Relaxed structures from a DFT study of the etch step (*Ge)2(*GeH)SiH + HCl(g) → (*Ge)2SiHCl + *GeH2 (HCl breaking the Si-Ge dimer bond; Ge in place of three of the site's Si neighbours) on Si(100)-(2×1), with one H on each dimer atom

They can include metastable forms and reference structures, such as a clean host or a free molecule. Learned potentials proposed many of the starting structures, and made any amorphous part.

A slab (ClGe3H25Si53), relaxed in r2SCAN+rVV10 with the first 32 atoms held:
82
Lattice="10.8715 0 0 0 10.8715 0 0 0 25" pbc="T T F"
H 0.806 0.806 6.005
H 6.239 0.804 6
H 1.912 1.912 6.005
H 7.35 1.914 6
H 3.524 3.524 6.005
H 8.957 3.522 6
H 4.63 4.63 6.005
H 10.068 4.632 6
H 0.804 6.239 6
H 6.242 6.242 6.005
H 7.348 7.348 6.005
H 1.914 7.35 6
H 3.522 8.957 6
H 8.959 8.959 6.005
H 4.632 10.068 6
H 10.066 10.066 6.005
Si 0 0 6.928
Si 5.436 0 6.928
Si 2.718 2.718 6.928
Si 8.154 2.718 6.928
Si 0 5.436 6.928
Si 5.436 5.436 6.928
Si 2.718 8.154 6.928
Si 8.154 8.154 6.928
Si 4.077 1.359 8.287
Si 9.513 1.359 8.287
Si 1.359 4.077 8.287
Si 6.795 4.077 8.287
Si 4.077 6.795 8.287
Si 9.513 6.795 8.287
Si 1.359 9.513 8.287
Si 6.795 9.513 8.287
Si 8.129 0.026 9.644
Si 5.46 2.694 9.645
Si 10.849 2.742 9.643
Si 8.174 5.414 9.642
Si 2.699 5.455 9.647
Si 0.022 8.132 9.64
Si 5.412 8.175 9.643
Si 2.74 10.849 9.642
Si 1.359 1.359 10.917
Si 4.083 4.074 10.927
Si 6.792 6.793 10.92
Si 9.512 9.514 10.914
Si 6.795 1.36 11.09
Si 9.51 4.078 11.079
Si 1.359 6.796 11.078
Si 4.076 9.513 11.08
Si 10.868 0.002 12.231
Si 2.727 2.704 12.232
Si 5.448 5.427 12.244
Si 8.151 8.158 12.228
Si 8.161 2.718 12.491
Si 10.855 5.453 12.469
Si 2.703 8.168 12.475
Si 5.438 10.861 12.487
Si 9.587 1.275 13.729
Si 3.983 1.401 13.72
Si 6.75 4.17 13.733
Si 9.436 6.882 13.716
Si 6.878 9.435 13.728
Si 1.271 9.587 13.721
Ge 1.416 4.003 13.754
Ge 4.152 6.739 13.772
Si 10.362 8.66 14.944
Si 8.66 10.363 14.944
Si 2.204 0.483 14.954
Si 0.491 2.17 14.976
Ge 4.939 3.205 14.968
Si 3.213 4.932 15.012
Si 7.677 5.951 14.963
Si 5.99 7.666 14.991
H 2.599 0.092 16.34
H 8.096 5.558 16.338
H 10.745 8.275 16.334
H 8.279 10.744 16.337
H 0.112 2.542 16.371
H 5.346 2.771 16.398
H 2.829 5.287 16.407
H 5.623 8.067 16.378
H 5.425 4.211 17.644
Cl 5.504 5.325 18.286

A slab (ClGe3H25Si53), relaxed in r2SCAN+rVV10 with the first 32 atoms held:
82
Lattice="10.8715 0 0 0 10.8715 0 0 0 25" pbc="T T F"
H 0.806 0.806 6.005
H 6.239 0.804 6
H 1.912 1.912 6.005
H 7.35 1.914 6
H 3.524 3.524 6.005
H 8.957 3.522 6
H 4.63 4.63 6.005
H 10.068 4.632 6
H 0.804 6.239 6
H 6.242 6.242 6.005
H 7.348 7.348 6.005
H 1.914 7.35 6
H 3.522 8.957 6
H 8.959 8.959 6.005
H 4.632 10.068 6
H 10.066 10.066 6.005
Si 0 0 6.928
Si 5.436 0 6.928
Si 2.718 2.718 6.928
Si 8.154 2.718 6.928
Si 0 5.436 6.928
Si 5.436 5.436 6.928
Si 2.718 8.154 6.928
Si 8.154 8.154 6.928
Si 4.077 1.359 8.287
Si 9.513 1.359 8.287
Si 1.359 4.077 8.287
Si 6.795 4.077 8.287
Si 4.077 6.795 8.287
Si 9.513 6.795 8.287
Si 1.359 9.513 8.287
Si 6.795 9.513 8.287
Si 8.129 0.026 9.644
Si 5.46 2.694 9.645
Si 10.848 2.742 9.643
Si 8.174 5.414 9.642
Si 2.699 5.455 9.647
Si 0.022 8.132 9.64
Si 5.412 8.175 9.643
Si 2.74 10.85 9.642
Si 1.358 1.36 10.917
Si 4.083 4.074 10.927
Si 6.793 6.793 10.92
Si 9.512 9.514 10.914
Si 6.795 1.361 11.091
Si 9.509 4.077 11.08
Si 1.358 6.796 11.077
Si 4.076 9.514 11.08
Si 10.868 0.003 12.231
Si 2.729 2.703 12.232
Si 5.451 5.424 12.243
Si 8.151 8.158 12.229
Si 8.159 2.72 12.493
Si 10.852 5.456 12.469
Si 2.7 8.169 12.473
Si 5.436 10.864 12.486
Si 9.585 1.275 13.729
Si 3.989 1.409 13.723
Si 6.746 4.166 13.739
Si 9.433 6.882 13.72
Si 6.878 9.437 13.724
Si 1.271 9.588 13.721
Ge 1.409 3.998 13.752
Ge 4.155 6.743 13.765
Si 10.361 8.661 14.944
Si 8.658 10.363 14.945
Si 2.209 0.483 14.952
Si 0.491 2.165 14.979
Ge 4.953 3.193 14.993
Si 3.226 4.918 14.987
Si 7.672 5.95 14.966
Si 5.99 7.669 14.987
H 2.6 0.092 16.339
H 8.085 5.565 16.346
H 10.744 8.278 16.335
H 8.277 10.742 16.337
H 0.114 2.541 16.373
H 5.342 2.78 16.418
H 2.829 5.288 16.387
H 5.617 8.074 16.371
H 4.252 5.392 17.632
Cl 5.322 5.49 18.341

A slab (ClGe3H25Si53), relaxed in r2SCAN+rVV10 with the first 32 atoms held:
82
Lattice="10.8715 0 0 0 10.8715 0 0 0 25" pbc="T T F"
H 0.806 0.806 6.005
H 6.239 0.804 6
H 1.912 1.912 6.005
H 7.35 1.914 6
H 3.524 3.524 6.005
H 8.957 3.522 6
H 4.63 4.63 6.005
H 10.068 4.632 6
H 0.804 6.239 6
H 6.242 6.242 6.005
H 7.348 7.348 6.005
H 1.914 7.35 6
H 3.522 8.957 6
H 8.959 8.959 6.005
H 4.632 10.068 6
H 10.066 10.066 6.005
Si 0 0 6.928
Si 5.436 0 6.928
Si 2.718 2.718 6.928
Si 8.154 2.718 6.928
Si 0 5.436 6.928
Si 5.436 5.436 6.928
Si 2.718 8.154 6.928
Si 8.154 8.154 6.928
Si 4.077 1.359 8.287
Si 9.513 1.359 8.287
Si 1.359 4.077 8.287
Si 6.795 4.077 8.287
Si 4.077 6.795 8.287
Si 9.513 6.795 8.287
Si 1.359 9.513 8.287
Si 6.795 9.513 8.287
Si 8.131 0.023 9.643
Si 5.463 2.691 9.646
Si 10.868 2.736 9.643
Si 8.155 5.422 9.642
Si 2.695 5.458 9.647
Si 0.021 8.131 9.641
Si 5.419 8.158 9.642
Si 2.731 10.87 9.643
Si 4.081 4.074 10.923
Si 9.511 9.514 10.916
Si 1.384 1.387 10.964
Si 9.511 4.078 11.034
Si 6.766 6.768 10.962
Si 4.076 9.514 11.035
Si 6.798 1.356 11.091
Si 1.356 6.799 11.08
Si 0.001 0.009 12.232
Si 8.145 8.151 12.231
Si 2.775 2.744 12.301
Si 5.412 5.379 12.302
Si 10.828 5.441 12.441
Si 2.712 8.197 12.441
Si 8.192 2.729 12.454
Si 5.426 10.833 12.454
Si 9.59 1.282 13.722
Si 4.023 1.367 13.732
Si 6.785 4.131 13.732
Si 9.435 6.877 13.715
Si 6.871 9.434 13.723
Si 1.275 9.591 13.716
Ge 1.38 4.015 13.772
Ge 4.139 6.775 13.771
Si 10.353 8.672 14.93
Si 8.654 10.371 14.931
Si 2.212 0.48 14.959
Si 0.488 2.162 14.993
Si 7.674 5.94 14.959
Si 5.992 7.663 14.995
Ge 5.52 2.632 15.085
Si 2.472 5.682 15.071
H 1.428 6.723 15.282
H 6.511 1.645 15.719
H 4.808 3.349 16.226
H 2.591 0.082 16.346
H 8.071 5.559 16.347
H 10.716 8.314 16.332
H 8.285 10.739 16.328
H 0.101 2.524 16.388
H 5.628 8.048 16.389
Cl 3.009 5.149 16.998

A slab (ClGe3H25Si53), relaxed in r2SCAN+rVV10 with the first 32 atoms held:
82
Lattice="10.8715 0 0 0 10.8715 0 0 0 25" pbc="T T F"
H 0.806 0.806 6.006
H 6.239 0.804 6
H 1.912 1.912 6.006
H 7.35 1.914 6
H 3.524 3.524 6.006
H 8.957 3.522 6
H 4.63 4.63 6.006
H 10.068 4.632 6
H 0.804 6.239 6
H 6.242 6.242 6.006
H 7.348 7.348 6.006
H 1.914 7.35 6
H 3.522 8.957 6
H 8.959 8.959 6.006
H 4.632 10.068 6
H 10.066 10.066 6.006
Si 0 0 6.928
Si 5.436 0 6.928
Si 2.718 2.718 6.928
Si 8.154 2.718 6.928
Si 0 5.436 6.928
Si 5.436 5.436 6.928
Si 2.718 8.154 6.928
Si 8.154 8.154 6.928
Si 4.077 1.359 8.287
Si 9.513 1.359 8.287
Si 1.359 4.077 8.287
Si 6.795 4.077 8.287
Si 4.077 6.795 8.287
Si 9.513 6.795 8.287
Si 1.359 9.513 8.287
Si 6.795 9.513 8.287
Si 8.131 0.023 9.645
Si 5.464 2.69 9.647
Si 10.869 2.736 9.644
Si 8.155 5.422 9.643
Si 2.695 5.459 9.648
Si 0.022 8.132 9.642
Si 5.42 8.157 9.643
Si 2.731 10.87 9.644
Si 4.081 4.073 10.924
Si 9.511 9.514 10.918
Si 1.384 1.387 10.966
Si 9.511 4.077 11.035
Si 6.766 6.768 10.965
Si 4.077 9.514 11.036
Si 6.799 1.356 11.094
Si 1.356 6.799 11.082
Si 0.001 0.008 12.236
Si 8.146 8.151 12.235
Si 2.776 2.744 12.305
Si 5.412 5.378 12.305
Si 10.828 5.441 12.444
Si 2.713 8.197 12.444
Si 8.193 2.73 12.457
Si 5.425 10.833 12.457
Si 9.59 1.281 13.726
Si 4.023 1.368 13.737
Si 6.784 4.131 13.737
Si 9.435 6.876 13.72
Si 6.871 9.433 13.727
Si 1.276 9.59 13.72
Ge 1.38 4.015 13.774
Ge 4.139 6.774 13.773
Si 10.355 8.67 14.934
Si 8.656 10.368 14.935
Si 2.212 0.48 14.963
Si 0.488 2.162 14.998
Si 7.674 5.939 14.964
Si 5.992 7.662 14.999
Ge 5.542 2.609 15.088
Si 2.481 5.673 15.078
H 1.44 6.71 15.316
H 6.554 1.601 15.654
H 4.87 3.285 16.276
H 10.717 8.312 16.336
H 8.289 10.734 16.334
H 2.59 0.082 16.351
H 0.102 2.525 16.392
H 8.071 5.558 16.352
H 5.628 8.047 16.393
Cl 3.041 5.116 16.992
